Relaxed point defects in Nd2Nb3Si4 (Pnma)

Each is one defect in a periodic cell, named by the atoms that it adds and removes. Nearby atoms may have rearranged, and its site needn't be the most stable one. Unless it was free, the lattice is the bulk crystal's, which may come from another functional.

One Nd vacancy (Nb24Nd15Si32), relaxed in r2SCAN:
71
Lattice="-6.9796 0 7.2471 0 0 14.4941 0 13.5526 28.9882" pbc="T T T"
Nb -1.139 1.735 4.925
Si -2.377 0.565 6.966
Nd -0.045 1.317 8.489
Nd -3.57 1.306 9.631
Si -1.439 3.377 10.065
Si -5.953 0.62 11.077
Si -3.225 3.393 11.806
Nb -1.174 1.719 12.148
Nb -1.132 5.042 12.162
Nb -4.626 1.716 13.211
Si -2.315 0.599 14.269
Nb -2.363 3.348 14.392
Si -4.908 3.38 15.292
Nd -0.055 5.462 15.724
Nd -3.511 1.318 16.881
Nd -3.521 5.438 16.885
Si -1.397 3.326 17.291
Si -1.092 7.354 17.834
Nb -5.873 3.381 18.235
Si -5.892 0.596 18.416
Si -3.208 3.39 19.045
Nb -1.143 5.054 19.407
Nb -4.62 1.709 20.489
Nb -4.65 5.032 20.483
Si -6.722 3.319 20.846
Si -2.406 6.19 21.456
Nb -2.396 3.38 21.643
Si -4.58 7.352 22.028
Si -5.002 3.328 22.567
Si -0.267 10.165 22.67
Nd -0.048 5.451 22.974
Nb -2.35 8.5 23.027
Nd -3.559 5.432 24.119
Si -1.091 7.343 25.078
Nb -1.107 10.169 25.266
Nb -5.886 3.373 25.475
Si -5.897 6.202 25.654
Nd -3.442 8.097 26.592
Nb -4.638 5.066 27.704
Nd -6.928 8.094 27.755
Si -6.696 3.392 28.062
Si -2.054 10.173 28.17
Si -2.403 6.191 28.697
Nb -4.598 10.172 29.091
Si -4.578 7.353 29.279
Si -0.281 10.171 29.918
Nb -2.343 8.499 30.268
Nb -2.366 11.82 30.273
Nb -5.838 8.498 31.333
Si -3.769 10.157 31.684
Si -1.077 13.047 32.236
Nb -1.111 10.165 32.503
Si -5.885 6.182 32.9
Si -5.559 10.188 33.434
Nd -3.446 8.09 33.845
Nd -3.412 12.242 33.811
Nd -6.931 8.094 35.002
Nd -6.919 12.316 35.083
Si -2.056 10.166 35.423
Nb -4.596 10.165 36.331
Si -4.486 12.935 36.505
Nb -2.32 11.824 37.525
Nb -5.844 8.507 38.568
Nb -5.848 11.867 38.555
Si -3.771 10.179 38.924
Si -1.075 12.971 39.587
Si -5.556 10.179 40.65
Nd -3.437 12.259 41.096
Nd -6.929 12.248 42.23
Si -4.572 12.995 43.76
Nb -5.829 11.835 45.822

One Nb vacancy (Nb23Nd16Si32), relaxed in r2SCAN:
71
Lattice="-6.9796 0 7.2471 0 0 14.4941 0 13.5526 28.9882" pbc="T T T"
Nb -1.092 1.731 4.909
Si -2.4 0.587 6.975
Nd -0.038 1.325 8.477
Nd -3.578 1.357 9.65
Si -1.432 3.388 10.065
Si -5.886 0.443 11.211
Si -3.149 3.388 11.864
Nb -1.112 1.716 12.151
Nb -1.112 5.06 12.151
Nb -4.623 1.722 13.185
Si -2.387 0.586 14.206
Nb -2.339 3.388 14.412
Si -4.887 3.388 15.286
Nd -0.025 1.341 15.748
Nd -0.025 5.435 15.748
Nd -3.526 1.314 16.88
Nd -3.526 5.462 16.88
Si -1.436 3.388 17.385
Si -1.089 7.36 17.839
Nb -5.86 3.388 18.204
Si -5.881 0.565 18.382
Si -3.211 3.388 19.041
Nb -1.092 5.045 19.403
Nb -4.624 1.705 20.418
Nb -4.624 5.071 20.418
Si -6.685 3.388 20.793
Si -2.4 6.189 21.469
Nb -2.354 3.388 21.611
Si -4.582 7.345 22.032
Si -4.874 3.388 22.408
Si -0.29 10.164 22.686
Nd -0.038 5.451 22.971
Nb -2.363 8.493 23.03
Nd -3.578 5.419 24.144
Si -1.095 7.341 25.069
Nb -1.116 10.164 25.26
Si -5.886 6.334 25.705
Nd -3.435 8.101 26.596
Nb -4.623 5.054 27.679
Nd -6.953 8.119 27.785
Si -6.663 3.388 28.023
Si -2.063 10.164 28.187
Si -2.387 6.19 28.7
Nb -4.607 10.164 29.087
Si -4.579 7.348 29.277
Si -0.279 10.164 29.921
Nb -2.345 8.495 30.275
Nb -2.345 11.833 30.275
Nb -5.839 8.493 31.326
Si -3.773 10.164 31.676
Si -1.089 12.969 32.333
Nb -1.123 10.164 32.508
Si -5.881 6.211 32.876
Si -5.555 10.164 33.414
Nd -3.44 8.087 33.843
Nd -3.44 12.242 33.843
Nd -6.925 8.089 35
Nd -6.925 12.24 35
Si -2.088 10.164 35.438
Nb -4.608 10.164 36.347
Si -4.582 12.984 36.526
Nb -2.363 11.836 37.525
Nb -5.843 8.492 38.582
Nb -5.843 11.837 38.582
Si -3.777 10.164 38.934
Si -1.095 12.987 39.563
Si -5.563 10.164 40.673
Nd -3.435 12.228 41.09
Nd -6.953 12.21 42.279
Si -4.579 12.981 43.771
Nb -5.839 11.836 45.82

One Si vacancy (Nb24Nd16Si31, net moment 0.6 μB), relaxed in r2SCAN:
71
Lattice="-6.9796 0 7.2471 0 0 14.4941 0 13.5526 28.9882" pbc="T T T"
Nb -1.146 1.723 4.931
Si -2.444 0.603 6.976
Nd -0.064 1.314 8.485
Nd -3.552 1.316 9.669
Si -1.452 3.388 10.068
Si -5.896 0.586 11.18
Si -3.223 3.388 11.808
Nb -1.159 1.719 12.141
Nb -1.159 5.058 12.141
Nb -4.625 1.721 13.246
Si -2.358 0.584 14.222
Nb -2.353 3.388 14.394
Si -4.912 3.388 15.33
Nd -3.518 1.312 16.878
Nd -3.518 5.464 16.878
Si -1.392 3.388 17.318
Si -1.084 7.331 17.819
Nb -5.859 3.388 18.164
Si -5.894 0.583 18.4
Si -3.193 3.388 19.019
Nb -1.146 5.053 19.426
Nb -4.633 1.764 20.382
Nb -4.633 5.012 20.382
Si -6.688 3.388 20.747
Si -2.444 6.173 21.47
Nb -2.414 3.388 21.604
Si -4.582 7.328 22.021
Si -0.293 10.164 22.675
Nd -6.939 1.392 22.963
Nd -6.939 5.384 22.963
Nd -0.064 5.462 22.979
Nb -2.366 8.493 23.023
Nd -3.552 5.46 24.163
Si -1.106 7.357 25.074
Nb -1.12 10.164 25.26
Nb -5.88 3.388 25.588
Si -5.896 6.19 25.674
Nd -3.445 8.093 26.608
Nb -4.625 5.056 27.74
Nd -6.937 8.092 27.762
Si -6.716 3.388 28.101
Si -2.068 10.164 28.186
Si -2.358 6.192 28.716
Nb -4.607 10.164 29.098
Si -4.58 7.356 29.284
Si -0.275 10.164 29.92
Nb -2.34 8.494 30.276
Nb -2.34 11.835 30.276
Nb -5.845 8.5 31.33
Si -3.768 10.164 31.681
Si -1.084 12.998 32.313
Nb -1.116 10.164 32.506
Si -5.894 6.194 32.894
Si -5.558 10.164 33.42
Nd -3.44 8.083 33.839
Nd -3.44 12.246 33.839
Nd -6.937 8.086 35.005
Nd -6.937 12.243 35.005
Si -2.074 10.164 35.423
Nb -4.61 10.164 36.342
Si -4.582 13.001 36.515
Nb -2.366 11.836 37.517
Nb -5.834 8.486 38.573
Nb -5.834 11.843 38.573
Si -3.772 10.164 38.934
Si -1.106 12.972 39.568
Si -5.563 10.164 40.663
Nd -3.445 12.236 41.102
Nd -6.937 12.237 42.256
Si -4.58 12.973 43.778
Nb -5.845 11.828 45.824
